Relaxed structures from a DFT study of these cases:
- a 2-atom Mo cluster on α-cristobalite SiO2(101) with 4.9 Cl per nm²
- a single Mo adatom on α-cristobalite SiO2(101) with 4.9 Cl per nm²
- a 3-atom Mo cluster on α-cristobalite SiO2(101) with 4.9 Cl per nm²
- a 4-atom Mo cluster on α-cristobalite SiO2(101) with 4.9 Cl per nm²
- a 5-atom Mo cluster on α-cristobalite SiO2(101) with 4.9 Cl per nm²
- a 6-atom Mo cluster on α-cristobalite SiO2(101) with 4.9 Cl per nm²

They can include metastable forms and reference structures, such as a clean host or a free molecule. Learned potentials proposed many of the starting structures, and made any amorphous part.

A slab (Cl8H8Mo6O56Si32), relaxed in rev-vdW-DF2 with the first 40 atoms held:
110
Lattice="12.8567 0 0 -2.0524 12.6918 0 0 0 27.2" pbc="T T F"
H 7.08 2.814 2
H 3.353 5.987 2
H -0.375 9.16 2
H 8.755 12.333 2
H 1.73 0.184 2.474
H 10.859 3.357 2.474
H 7.132 6.53 2.474
H 3.405 9.703 2.474
O 5.86 1.102 3.332
O 2.133 4.275 3.332
O 11.262 7.448 3.332
O 7.535 10.621 3.332
Si 6.589 2.542 3.355
Si 2.862 5.715 3.355
Si -0.866 8.888 3.355
Si 8.264 12.061 3.355
Si 2.254 0.294 3.843
O 9.267 0.518 3.774
Si 11.383 3.467 3.843
O 5.539 3.691 3.774
Si 7.656 6.64 3.843
O 1.812 6.864 3.774
Si 3.929 9.813 3.843
O 10.941 10.037 3.774
O 0 2.816 3.898
O 9.129 5.989 3.898
O 5.402 9.162 3.898
O 1.675 12.335 3.898
Si 5.232 0.017 4.345
O 2.383 1.84 4.29
Si 1.505 3.19 4.345
O 11.512 5.013 4.29
Si 10.634 6.363 4.345
O 7.785 8.186 4.29
Si 6.907 9.536 4.345
O 4.058 11.359 4.29
O 7.806 2.578 4.414
O 4.078 5.75 4.414
O 0.351 8.923 4.414
O 9.48 12.096 4.414
Si 9.107 1.714 4.864
O 10.415 2.677 4.892
Si 5.377 4.888 4.86
O 6.687 5.848 4.892
Si 1.65 8.06 4.861
O 2.96 9.022 4.892
Si 10.778 11.233 4.863
O -0.767 12.193 4.892
O 5.26 0.648 5.849
O 1.544 3.841 5.842
O 10.652 6.992 5.849
O 6.939 10.168 5.846
O 5.166 4.265 6.342
O 1.442 7.441 6.346
O 8.922 1.096 6.355
O 10.563 10.628 6.353
O 0.304 2.091 7.322
Si 4.734 0.377 7.361
Si 1.024 3.555 7.353
O 9.412 5.288 7.426
Si 10.145 6.737 7.371
O 5.692 8.444 7.39
Si 6.421 9.892 7.358
O 1.971 11.611 7.393
Si 9.568 1.258 7.844
O 3.673 1.527 7.793
O 7.313 3.728 7.819
Si 5.84 4.418 7.815
O -0.049 4.687 7.809
O 3.59 6.9 7.823
Si 2.116 7.586 7.821
O 9.083 7.892 7.796
O -0.133 10.077 7.8
Si -1.608 10.756 7.825
O 5.351 11.046 7.774
O 11.045 0.576 7.891
O 9.748 2.822 8.236
O 6.024 5.98 8.22
O 2.294 9.149 8.233
O -1.43 12.322 8.243
Si 12.561 0.959 8.315
O 5.971 0.454 8.415
O 2.252 3.61 8.417
Si 8.791 4.126 8.371
O 11.401 6.813 8.399
Si 5.077 7.29 8.353
O 7.658 9.978 8.407
Si 1.348 10.461 8.353
Si 5.211 12.265 8.837
O 8.573 0.511 8.883
Si 3.546 2.739 8.878
O 4.873 3.67 8.875
Si -0.185 5.918 8.875
O 1.158 6.826 8.88
Si 8.946 9.115 8.872
O 10.312 9.974 8.888
Cl -0.182 1.787 10.222
Cl 8.696 4.698 10.316
Cl 5.018 7.902 10.289
Cl 1.248 11.079 10.285
Cl 8.645 8.209 10.71
Cl 4.844 11.485 10.718
Cl 3.311 2.046 10.764
Cl -0.481 5.26 10.767
Mo 11.486 0.149 11.818
Mo 7.012 11.78 12.229
Mo 8.644 10.307 12.302
Mo 10.18 0.839 13.609
Mo 10.201 11.666 13.693
Mo 8.126 11.489 14.681
